Relaxed structures from a DFT study of an ordered monolayer of the thiol C18H38S (R-SH → RS* + ½ H2, R = octadecyl) on bare Cu(100)

They can include metastable forms, forms that only their symmetry keeps from distorting, and reference structures, such as a clean host or a free molecule. Many lattices were held, and may come from another functional. Learned potentials proposed many of the starting structures, and made any amorphous part.

A slab (18 C, 16 Cu, 37 H and 1 S atoms), relaxed in rev-vdW-DF2 with the first 8 atoms held:
72
Lattice="2.5175 5.035 0 -5.035 0 0 0 0 48" pbc="T T F"
Cu -3.776 1.259 1
Cu -1.259 1.259 1
Cu -1.259 3.776 1
Cu 1.259 3.776 1
Cu -2.518 0 2.78
Cu 0 0 2.78
Cu -2.518 2.518 2.78
Cu 0 2.518 2.78
Cu -1.253 1.237 4.642
Cu -1.256 3.786 4.585
Cu 1.259 3.774 4.64
Cu -3.776 1.269 4.677
Cu -2.528 2.498 6.442
Cu -2.489 0.021 6.467
Cu -0.01 0.013 6.477
Cu 0.017 2.495 6.462
S -1.265 3.609 8.024
H 0.515 1.556 9.137
H -2.007 1.67 9.253
C -1.366 2.52 9.54
C 0.003 2.04 9.992
H 0.627 2.907 10.284
H -1.878 3.108 10.319
H -0.703 0.171 10.809
H -3.216 0.113 10.866
C -0.113 1.045 11.15
C -3.801 0.567 11.689
H -3.212 1.439 12.035
H -0.695 1.499 11.976
H -2.019 3.73 12.493
H 0.506 3.655 12.595
C -1.427 4.602 12.837
C -0.096 4.112 13.404
H -4.54 0.026 13.649
H 0.493 4.981 13.761
H -0.848 2.239 14.185
H -3.36 2.168 14.329
C -0.263 3.109 14.545
C 1.06 2.617 15.132
H -0.872 3.566 15.348
H 1.64 3.485 15.504
H 0.302 0.736 15.888
H -2.212 0.672 16.064
C -4.155 1.605 16.262
C -2.838 1.114 16.862
H 0.258 2.054 17.061
H -2.266 1.982 17.247
H -1.081 4.261 17.597
H 1.437 4.201 17.802
C -3.028 0.094 17.984
C 0.801 4.637 18.596
H -3.66 0.536 18.779
H -1.15 0.468 18.993
H 0.037 2.742 19.31
H -2.485 2.684 19.549
C 0.599 3.61 19.709
C -3.132 3.119 20.336
H -0.045 4.045 20.497
H -2.571 3.985 20.739
H -3.902 1.223 21.037
H -1.389 1.17 21.306
C -3.345 2.09 21.446
C -2.048 1.597 22.087
H 1.038 2.523 22.228
H -1.496 2.46 22.509
H -0.31 4.734 22.763
H 2.213 4.661 23.072
C -2.274 0.558 23.186
C -0.976 0.069 23.825
H -2.932 0.989 23.962
H -0.432 0.901 24.301
H 1.353 4.342 24.598

A slab (18 C, 16 Cu, 37 H and 1 S atoms), relaxed in rev-vdW-DF2 with the first 8 atoms held:
72
Lattice="5.035 0 0 0 5.035 0 0 0 48" pbc="T T F"
Cu 1.259 1.259 1
Cu 3.776 1.259 1
Cu 1.259 3.776 1
Cu 3.776 3.776 1
Cu 0 0 2.78
Cu 2.518 0 2.78
Cu 0 2.518 2.78
Cu 2.518 2.518 2.78
Cu 1.265 1.266 4.591
Cu 3.769 1.26 4.624
Cu 1.26 3.768 4.624
Cu 3.777 3.776 4.67
Cu 5.008 5.001 6.422
Cu 5.007 2.536 6.479
Cu 2.548 2.554 6.458
Cu 2.54 5.016 6.474
S 1.185 1.193 7.923
H 4.654 0.209 9.455
C 0.624 0.635 9.615
H 1.315 4.859 9.897
H 2.459 2.785 10.173
H 5.008 2.584 10.26
C 0.605 1.757 10.637
C 1.981 2.288 11.04
H 2.637 1.435 11.303
H 0.094 1.371 11.542
H 3.738 4.321 11.861
H 1.216 4.088 11.972
C 1.89 3.249 12.227
C 3.23 3.807 12.702
H 3.896 2.973 12.993
H 1.4 2.728 13.074
H 2.44 0.59 13.574
H 4.969 0.758 13.613
C 3.078 4.772 13.879
C 4.402 0.265 14.427
H 2.525 4.265 14.695
H 5.031 4.451 14.757
H 3.587 2.094 15.253
H 1.066 2.29 15.316
C 4.224 1.249 15.583
C 0.507 1.792 16.133
H 3.663 0.755 16.401
H 1.145 0.948 16.46
H 4.717 3.612 16.967
H 2.195 3.823 17.015
C 0.325 2.772 17.291
C 1.643 3.321 17.834
H 4.806 2.272 18.11
H 2.287 2.48 18.157
H 0.819 0.105 18.674
H 3.33 0.32 18.723
C 1.463 4.298 18.996
C 2.781 4.844 19.54
H 0.909 3.795 19.813
H 3.427 4.001 19.851
H 1.954 1.615 20.404
H 4.463 1.844 20.417
C 2.607 0.776 20.712
C 3.931 1.325 21.239
H 2.069 0.263 21.533
H 4.586 0.483 21.533
H 3.128 3.132 22.13
H 0.605 3.329 22.104
C 3.778 2.283 22.421
C 0.079 2.821 22.934
H 3.248 1.769 23.247
H 0.725 1.972 23.224
H 4.335 4.645 23.846
C 4.966 3.78 24.114
H 0.908 4.167 24.447
H 4.492 3.279 24.974
